Relaxed structures: CsMgF3

The amount of In in CsMgF3 was varied, by putting it in place of one Mg atom in cells of 40 and 20 atoms. In each cell the atoms and the lattice relaxed.

CsMgF3 (Pm-3m), relaxed in r2SCAN (VASP):
{"group": "Pm-3m", "cell": {"a": 4.185}, "sites": [["Cs", "1a", 0, 0, 0], ["F", "3c", 0, 0.5, 0.5], ["Mg", "1b", 0.5, 0.5, 0.5]]}

In substituting for Mg in CsMgF3 (Pm-3m), 12.5% In, spin-polarized, relaxed in r2SCAN (VASP):
{"group": "Pm-3m", "cell": {"a": 8.482}, "sites": [["Cs", "8g", 0.2524, 0.2524, 0.2524], ["F", "6e", 0, 0, 0.2723], ["F", "6f", 0.2523, 0.5, 0.5], ["F", "12h", 0, 0.254, 0.5], ["In", "1a", 0, 0, 0], ["Mg", "1b", 0.5, 0.5, 0.5], ["Mg", "3c", 0, 0.5, 0.5], ["Mg", "3d", 0, 0, 0.5]]}

In substituting for Mg in CsMgF3 (Pm-3m), 12.5% In, spin-polarized, relaxed in PBEsol (GPAW):
{"group": "Pm-3m", "cell": {"a": 8.47}, "sites": [["Cs", "8g", 0.2524, 0.2524, 0.2524], ["F", "6e", 0, 0, 0.2701], ["F", "6f", 0.2519, 0.5, 0.5], ["F", "12h", 0, 0.2534, 0.5], ["In", "1a", 0, 0, 0], ["Mg", "1b", 0.5, 0.5, 0.5], ["Mg", "3c", 0, 0.5, 0.5], ["Mg", "3d", 0, 0, 0.5]]}

In substituting for Mg in CsMgF3 (Pm-3m), 25% In, spin-polarized, relaxed in r2SCAN (VASP):
{"group": "Im-3m", "cell": {"a": 8.58}, "sites": [["Cs", "8c", 0.25, 0.25, 0.25], ["F", "12d", 0, 0.25, 0.5], ["F", "12e", 0, 0, 0.2712], ["In", "2a", 0, 0, 0], ["Mg", "6b", 0, 0, 0.5]]}

In substituting for Mg in CsMgF3 (Pm-3m), 25% In, spin-polarized, relaxed in PBEsol (GPAW):
{"group": "Im-3m", "cell": {"a": 8.566}, "sites": [["Cs", "8c", 0.25, 0.25, 0.25], ["F", "12d", 0, 0.25, 0.5], ["F", "12e", 0, 0, 0.2692], ["In", "2a", 0, 0, 0], ["Mg", "6b", 0, 0, 0.5]]}
